Relaxed structures from a DFT study of acetone adsorbed on amorphous HfO2 with 6.7 OH per nm²

They can include metastable forms and reference structures, such as a clean host or a free molecule. Learned potentials proposed many of the starting structures, and made any amorphous part.

A slab (C3H20Hf28O64), relaxed in r2SCAN+rVV10 with the first 49 atoms held:
115
Lattice="11.0452 0 0 -0.3012 10.8186 0 0 0 34" pbc="T T F"
H 3.936 6.808 5
O 4.146 7.473 5.655
H 0.503 1.544 6.021
H 2.618 3.776 6.006
O 1.034 0.885 6.479
O 1.971 3.436 6.627
H 6.892 8.544 6.691
O 1.544 9.102 6.869
O 9.528 8.735 7.066
Hf 3.057 7.979 7.209
H 4.377 10.627 7.22
O 2.018 6.307 7.3
O 4.565 9.685 7.311
O 6.901 8.257 7.61
Hf -0.088 9.996 7.559
O 10.165 4.413 7.75
Hf 2.333 1.742 7.914
O 4.261 1.958 7.916
Hf 1.026 4.792 7.981
H 6.879 6.044 7.958
O 9.872 0.572 8.287
O 6.962 5.309 8.578
O 7.571 2.533 8.751
Hf 8.725 8.243 8.782
O 1.72 0.124 8.932
Hf 5.617 9.168 9.042
O 1.548 3.061 9.13
Hf 8.717 4.309 9.109
O 3.958 7.954 9.117
Hf 5.618 2.347 9.356
O 9.403 6.454 9.389
O 10.53 9.066 9.431
O 5.564 0.263 9.567
Hf 8.797 1.012 9.78
O 7.66 9.826 9.836
O 0.983 5.385 9.872
O 5.046 4.194 9.951
O 6.887 7.56 9.973
O 9.74 2.813 10.215
Hf 6.206 5.764 10.69
O 1.466 8.172 10.661
Hf 0.733 10.249 10.7
Hf -0.152 6.857 10.828
Hf 0.517 3.438 10.92
O 7.726 4.499 10.956
O 4.279 2.079 11.061
O 6.846 1.814 11.203
Hf 3.387 7.977 11.179
O 5.192 9.052 11.168
O 9.96 0.159 11.261
O 0.981 1.474 11.338
O 4.171 6.112 11.327
Hf 5.157 0.305 11.646
O 10.298 5.033 11.598
O 2.806 10.174 11.556
Hf 7.387 8.699 11.739
Hf 4.02 4.006 11.751
O 9.412 8.09 11.789
O 2.09 3.841 12.163
O 6.746 6.887 12.459
O 6.689 10.456 12.492
Hf 7.471 3.115 12.629
O 5.757 4.231 12.616
O 0.458 9.906 12.727
O 0.4 6.853 12.91
Hf 10.793 1.061 12.99
O 8.864 1.725 13.249
O -0.068 3.151 13.235
O 3.022 8.107 13.241
O 4.425 0.23 13.534
Hf 10.231 5.143 13.586
Hf 2.269 10.086 13.738
O 8.284 4.694 13.817
Hf 10.169 8.598 13.75
O 7.947 8.766 13.833
H 5.792 4.943 13.855
O 3.196 5.175 13.987
Hf 7.908 0.136 14.144
O 1.573 1.225 14.082
O 6.582 1.856 14.132
Hf 1.87 3.334 14.165
O 3.867 2.825 14.377
Hf 7.444 6.733 14.376
Hf 1.93 6.801 14.372
O 9.633 10.522 14.396
O 9.482 6.838 14.617
O 0.759 5.031 14.838
O 5.868 5.411 14.77
O 0.973 8.595 14.849
Hf 4.928 1.313 15.185
Hf 4.243 4.698 15.749
O 3.133 10.493 15.663
O 6.251 10.66 15.711
O 6.692 7.657 15.986
H 6.185 9.724 15.985
O 2.987 6.481 16.131
H 6.413 3.302 16.272
O 2.425 3.556 16.318
H 1.146 0.899 16.41
O 5.495 3.043 16.406
H 6.116 7.147 16.577
H 1.784 4.107 16.784
H 0.746 10.029 16.896
C 3.024 0.005 16.96
H 3.241 6.895 16.959
C 1.529 0.163 17.116
H 3.08 2.04 17.075
O 3.705 1.283 17.172
O 4.887 5.575 17.464
H 2.84 8.871 17.804
H 4.386 9.75 17.803
H 5.468 5.066 18.034
C 3.31 9.844 17.954
H 1.291 0.463 18.138
H 3.119 10.172 18.976

A slab (C3H20Hf28O64), relaxed in r2SCAN+rVV10 with the first 49 atoms held:
115
Lattice="11.0452 0 0 -0.3012 10.8186 0 0 0 34" pbc="T T F"
H 3.936 6.808 5
O 4.146 7.473 5.655
H 0.503 1.544 6.021
H 2.618 3.776 6.006
O 1.034 0.885 6.479
O 1.971 3.436 6.627
H 6.892 8.544 6.691
O 1.544 9.102 6.869
O 9.528 8.735 7.066
Hf 3.057 7.979 7.209
H 4.377 10.627 7.22
O 2.018 6.307 7.3
O 4.565 9.685 7.311
O 6.901 8.257 7.61
Hf -0.088 9.996 7.559
O 10.165 4.413 7.75
Hf 2.333 1.742 7.914
O 4.261 1.958 7.916
Hf 1.026 4.792 7.981
H 6.879 6.044 7.958
O 9.872 0.572 8.287
O 6.962 5.309 8.578
O 7.571 2.533 8.751
Hf 8.725 8.243 8.782
O 1.72 0.124 8.932
Hf 5.617 9.168 9.042
O 1.548 3.061 9.13
Hf 8.717 4.309 9.109
O 3.958 7.954 9.117
Hf 5.618 2.347 9.356
O 9.403 6.454 9.389
O 10.53 9.066 9.431
O 5.564 0.263 9.567
Hf 8.797 1.012 9.78
O 7.66 9.826 9.836
O 0.983 5.385 9.872
O 5.046 4.194 9.951
O 6.887 7.56 9.973
O 9.74 2.813 10.215
Hf 6.206 5.764 10.69
O 1.466 8.172 10.661
Hf 0.733 10.249 10.7
Hf -0.152 6.857 10.828
Hf 0.517 3.438 10.92
O 7.726 4.499 10.956
O 4.279 2.079 11.061
O 6.846 1.814 11.203
Hf 3.387 7.977 11.179
O 5.192 9.052 11.168
O 9.974 0.157 11.241
O 0.988 1.483 11.343
O 4.171 6.112 11.329
O 2.792 10.162 11.546
Hf 5.189 0.306 11.646
O 10.296 5.035 11.59
Hf 4.023 4.001 11.757
O 9.399 8.086 11.795
Hf 7.373 8.714 11.764
O 2.083 3.873 12.167
O 6.728 6.892 12.475
O 6.689 10.46 12.544
Hf 7.47 3.114 12.618
O 5.762 4.245 12.608
O 0.448 9.893 12.721
O 0.389 6.862 12.92
Hf 10.779 1.056 12.971
O 8.85 1.707 13.222
O -0.086 3.152 13.24
O 3.011 8.103 13.25
O 4.384 0.185 13.509
Hf 10.215 5.147 13.572
Hf 10.149 8.579 13.744
Hf 2.239 10.078 13.742
O 8.276 4.687 13.813
H 5.791 4.857 13.928
O 7.946 8.758 13.863
O 3.186 5.197 14.029
O 1.549 1.227 14.082
O 6.525 1.864 14.068
Hf 7.938 0.157 14.234
Hf 1.854 3.321 14.16
O 3.881 2.861 14.334
Hf 7.412 6.693 14.379
Hf 1.92 6.802 14.382
O 9.655 10.501 14.365
O 9.453 6.822 14.628
O 0.724 5.043 14.836
O 5.875 5.293 14.852
O 0.978 8.611 14.869
Hf 4.923 1.299 15.083
O 6.116 10.605 15.649
O 3.094 10.648 15.695
Hf 4.177 4.65 15.798
H 6.011 9.663 15.882
O 8.566 1.495 16.043
O 6.616 7.626 15.965
O 2.943 6.437 16.183
O 2.309 3.599 16.269
H 10.818 0.37 16.444
H 6.024 7.11 16.534
H 2.502 10.655 16.451
O 5.02 2.779 16.622
H 10.151 4.029 16.56
H 1.67 4.25 16.585
C 9.481 2.02 16.664
H 8.394 3.854 16.808
C 10.714 1.269 17.049
H 0.559 1.898 16.974
H 3.17 6.903 16.991
C 9.371 3.454 17.074
H 5.43 2.78 17.487
O 4.903 5.508 17.496
H 5.647 5.17 17.996
H 10.609 0.99 18.104
H 9.571 3.566 18.143

A slab (C3H20Hf28O64), relaxed in r2SCAN+rVV10 with the first 49 atoms held:
115
Lattice="11.0452 0 0 -0.3012 10.8186 0 0 0 34" pbc="T T F"
H 3.936 6.808 5
O 4.146 7.473 5.655
H 0.503 1.544 6.021
H 2.618 3.776 6.006
O 1.034 0.885 6.479
O 1.971 3.436 6.627
H 6.892 8.544 6.691
O 1.544 9.102 6.869
O 9.528 8.735 7.066
Hf 3.057 7.979 7.209
H 4.377 10.627 7.22
O 2.018 6.307 7.3
O 4.565 9.685 7.311
O 6.901 8.257 7.61
Hf -0.088 9.996 7.559
O 10.165 4.413 7.75
Hf 2.333 1.742 7.914
O 4.261 1.958 7.916
Hf 1.026 4.792 7.981
H 6.879 6.044 7.958
O 9.872 0.572 8.287
O 6.962 5.309 8.578
O 7.571 2.533 8.751
Hf 8.725 8.243 8.782
O 1.72 0.124 8.932
Hf 5.617 9.168 9.042
O 1.548 3.061 9.13
Hf 8.717 4.309 9.109
O 3.958 7.954 9.117
Hf 5.618 2.347 9.356
O 9.403 6.454 9.389
O 10.53 9.066 9.431
O 5.564 0.263 9.567
Hf 8.797 1.012 9.78
O 7.66 9.826 9.836
O 0.983 5.385 9.872
O 5.046 4.194 9.951
O 6.887 7.56 9.973
O 9.74 2.813 10.215
Hf 6.206 5.764 10.69
O 1.466 8.172 10.661
Hf 0.733 10.249 10.7
Hf -0.152 6.857 10.828
Hf 0.517 3.438 10.92
O 7.726 4.499 10.956
O 4.279 2.079 11.061
O 6.846 1.814 11.203
Hf 3.387 7.977 11.179
O 5.192 9.052 11.168
O 9.954 0.162 11.267
O 0.98 1.473 11.339
O 4.17 6.113 11.326
Hf 5.163 0.307 11.647
O 10.299 5.033 11.598
O 2.802 10.171 11.554
Hf 7.389 8.701 11.737
Hf 4.021 4.005 11.75
O 9.413 8.091 11.789
O 2.091 3.845 12.16
O 6.748 6.892 12.456
O 6.69 10.456 12.493
Hf 7.463 3.117 12.636
O 5.758 4.245 12.609
O 0.453 9.905 12.728
O 0.399 6.852 12.912
Hf 10.792 1.064 12.994
O -0.064 3.151 13.234
O 3.018 8.101 13.242
O 8.862 1.731 13.262
O 4.415 0.217 13.532
Hf 10.226 5.141 13.585
Hf 2.264 10.077 13.734
O 8.279 4.704 13.804
H 5.778 4.965 13.844
Hf 10.165 8.598 13.75
O 7.95 8.77 13.831
O 3.191 5.176 13.993
Hf 7.906 0.141 14.146
O 1.58 1.227 14.082
O 6.556 1.843 14.105
Hf 1.877 3.335 14.164
O 3.895 2.84 14.359
Hf 7.44 6.737 14.373
Hf 1.923 6.795 14.374
O 9.633 10.524 14.399
O 9.481 6.84 14.619
O 0.756 5.027 14.837
O 5.849 5.44 14.755
O 0.972 8.592 14.851
Hf 4.921 1.309 15.17
O 3.13 10.484 15.661
O 6.25 10.671 15.719
Hf 4.25 4.708 15.753
O 6.679 7.683 15.973
H 6.187 9.731 15.983
O 2.962 6.453 16.152
O 2.417 3.546 16.309
H 1.141 0.86 16.41
O 5.399 3.035 16.439
H 6.073 7.181 16.54
H 1.763 4.101 16.75
H 0.738 9.987 16.884
H 3.237 6.896 16.959
C 2.715 10.784 16.961
C 1.519 0.12 17.113
H 3.067 1.997 17.064
O 3.688 1.242 17.205
H 5.525 2.916 17.383
O 4.914 5.607 17.458
H 2.825 8.82 17.773
H 4.375 9.688 17.78
H 5.666 5.262 17.942
C 3.3 9.787 17.938
H 1.276 0.413 18.136
H 3.113 10.098 18.966

A slab (C3H20Hf28O64), relaxed in r2SCAN+rVV10 with the first 49 atoms held:
115
Lattice="11.0452 0 0 -0.3012 10.8186 0 0 0 34" pbc="T T F"
H 3.936 6.808 5
O 4.146 7.473 5.655
H 0.503 1.544 6.021
H 2.618 3.776 6.006
O 1.034 0.885 6.479
O 1.971 3.436 6.627
H 6.892 8.544 6.691
O 1.544 9.102 6.869
O 9.528 8.735 7.066
Hf 3.057 7.979 7.209
H 4.377 10.627 7.22
O 2.018 6.307 7.3
O 4.565 9.685 7.311
O 6.901 8.257 7.61
Hf -0.088 9.996 7.559
O 10.165 4.413 7.75
Hf 2.333 1.742 7.914
O 4.261 1.958 7.916
Hf 1.026 4.792 7.981
H 6.879 6.044 7.958
O 9.872 0.572 8.287
O 6.962 5.309 8.578
O 7.571 2.533 8.751
Hf 8.725 8.243 8.782
O 1.72 0.124 8.932
Hf 5.617 9.168 9.042
O 1.548 3.061 9.13
Hf 8.717 4.309 9.109
O 3.958 7.954 9.117
Hf 5.618 2.347 9.356
O 9.403 6.454 9.389
O 10.53 9.066 9.431
O 5.564 0.263 9.567
Hf 8.797 1.012 9.78
O 7.66 9.826 9.836
O 0.983 5.385 9.872
O 5.046 4.194 9.951
O 6.887 7.56 9.973
O 9.74 2.813 10.215
Hf 6.206 5.764 10.69
O 1.466 8.172 10.661
Hf 0.733 10.249 10.7
Hf -0.152 6.857 10.828
Hf 0.517 3.438 10.92
O 7.726 4.499 10.956
O 4.279 2.079 11.061
O 6.846 1.814 11.203
Hf 3.387 7.977 11.179
O 5.192 9.052 11.168
O 9.982 0.157 11.235
O 0.995 1.483 11.345
O 4.172 6.112 11.33
O 2.799 10.163 11.547
Hf 5.181 0.303 11.642
O 10.297 5.038 11.593
Hf 4.022 4.001 11.756
O 9.398 8.088 11.79
Hf 7.368 8.714 11.763
O 2.085 3.873 12.169
O 6.727 6.891 12.473
O 6.68 10.46 12.541
Hf 7.474 3.118 12.619
O 5.761 4.238 12.611
O 0.458 9.894 12.72
O 0.39 6.866 12.919
Hf 10.783 1.059 12.97
O 8.852 1.705 13.205
O -0.082 3.153 13.231
O 3.011 8.108 13.251
O 4.385 0.205 13.51
Hf 10.217 5.144 13.577
Hf 10.15 8.575 13.73
Hf 2.244 10.081 13.743
O 8.274 4.696 13.804
H 5.785 4.866 13.925
O 7.944 8.756 13.86
O 3.187 5.201 14.029
O 1.544 1.225 14.098
O 6.554 1.873 14.107
Hf 7.938 0.16 14.223
Hf 1.852 3.324 14.165
O 3.882 2.863 14.34
O 9.654 10.495 14.343
Hf 7.416 6.691 14.379
Hf 1.919 6.803 14.383
O 9.457 6.827 14.626
O 0.731 5.046 14.831
O 5.869 5.307 14.846
O 0.975 8.617 14.874
Hf 4.929 1.308 15.09
O 3.112 10.64 15.698
O 6.125 10.607 15.656
Hf 4.177 4.658 15.8
H 6.008 9.665 15.879
O 6.643 7.624 15.982
O 8.738 1.399 16.061
O 2.944 6.446 16.184
O 2.314 3.603 16.27
H 6.048 7.106 16.545
H 2.539 10.629 16.468
O 5.023 2.788 16.628
H 1.661 4.239 16.586
H 10.555 10.33 16.703
C 9.604 1.184 16.902
H 3.18 6.913 16.989
H 9.972 3.278 17.121
H 8.893 9.909 17.125
H 0.364 2.231 17.271
C 9.694 10.623 17.316
H 5.534 2.816 17.438
C 10.344 2.332 17.51
O 4.911 5.525 17.492
H 5.656 5.183 17.987
H 9.998 10.593 18.362
H 10.267 2.307 18.599

A slab (C3H20Hf28O64), relaxed in r2SCAN+rVV10 with the first 49 atoms held:
115
Lattice="11.0452 0 0 -0.3012 10.8186 0 0 0 34" pbc="T T F"
H 3.936 6.808 5
O 4.146 7.473 5.655
H 0.503 1.544 6.021
H 2.618 3.776 6.006
O 1.034 0.885 6.479
O 1.971 3.436 6.627
H 6.892 8.544 6.691
O 1.544 9.102 6.869
O 9.528 8.735 7.066
Hf 3.057 7.979 7.209
H 4.377 10.627 7.22
O 2.018 6.307 7.3
O 4.565 9.685 7.311
O 6.901 8.257 7.61
Hf -0.088 9.996 7.559
O 10.165 4.413 7.75
Hf 2.333 1.742 7.914
O 4.261 1.958 7.916
Hf 1.026 4.792 7.981
H 6.879 6.044 7.958
O 9.872 0.572 8.287
O 6.962 5.309 8.578
O 7.571 2.533 8.751
Hf 8.725 8.243 8.782
O 1.72 0.124 8.932
Hf 5.617 9.168 9.042
O 1.548 3.061 9.13
Hf 8.717 4.309 9.109
O 3.958 7.954 9.117
Hf 5.618 2.347 9.356
O 9.403 6.454 9.389
O 10.53 9.066 9.431
O 5.564 0.263 9.567
Hf 8.797 1.012 9.78
O 7.66 9.826 9.836
O 0.983 5.385 9.872
O 5.046 4.194 9.951
O 6.887 7.56 9.973
O 9.74 2.813 10.215
Hf 6.206 5.764 10.69
O 1.466 8.172 10.661
Hf 0.733 10.249 10.7
Hf -0.152 6.857 10.828
Hf 0.517 3.438 10.92
O 7.726 4.499 10.956
O 4.279 2.079 11.061
O 6.846 1.814 11.203
Hf 3.387 7.977 11.179
O 5.192 9.052 11.168
O 9.962 0.167 11.261
O 0.987 1.482 11.342
O 4.175 6.115 11.334
O 2.795 10.181 11.549
Hf 5.152 0.298 11.635
O 10.291 5.039 11.589
Hf 7.384 8.694 11.746
Hf 4.031 3.99 11.786
O 9.41 8.095 11.796
O 2.081 3.912 12.155
O 6.742 6.886 12.468
O 6.695 10.46 12.484
Hf 7.487 3.132 12.595
O 5.792 4.263 12.595
O 0.452 9.91 12.73
O 0.397 6.87 12.918
Hf 10.79 1.064 12.989
O -0.071 3.158 13.222
O 3.014 8.117 13.247
O 8.862 1.73 13.263
O 4.446 0.131 13.532
Hf 10.235 5.158 13.572
O 8.3 4.686 13.831
Hf 10.16 8.604 13.755
O 7.939 8.766 13.843
Hf 2.254 10.091 13.763
H 5.803 4.882 13.9
O 3.203 5.226 14.029
Hf 7.906 0.134 14.139
O 1.562 1.232 14.076
O 6.566 1.879 14.077
Hf 1.866 3.33 14.144
O 3.891 2.851 14.157
Hf 7.433 6.699 14.385
Hf 1.927 6.81 14.38
O 9.624 10.526 14.397
O 9.476 6.841 14.62
O 0.741 5.04 14.833
O 5.886 5.326 14.82
O 0.99 8.632 14.863
Hf 4.913 1.379 15.059
H 8.945 2.851 15.599
O 3.112 10.727 15.705
O 6.243 10.752 15.716
Hf 4.206 4.724 15.81
O 6.713 7.591 16.012
H 6.129 9.844 16.045
O 2.402 3.559 16.218
O 2.917 6.469 16.195
O 5.087 2.873 16.537
H 2.512 10.803 16.451
H 1.736 4.123 16.629
H 6.106 7.089 16.582
C 9.006 2.645 16.676
H 10.016 5.153 16.727
H 8.428 1.748 16.902
H 10.061 2.498 16.918
H 3.144 6.952 16.993
H 5.868 3.008 17.107
C 8.432 3.835 17.384
O 4.959 5.622 17.442
C 9.315 5.032 17.556
H 8.721 5.935 17.692
O 7.287 3.833 17.81
H 5.705 5.207 17.891
H 9.916 4.872 18.458
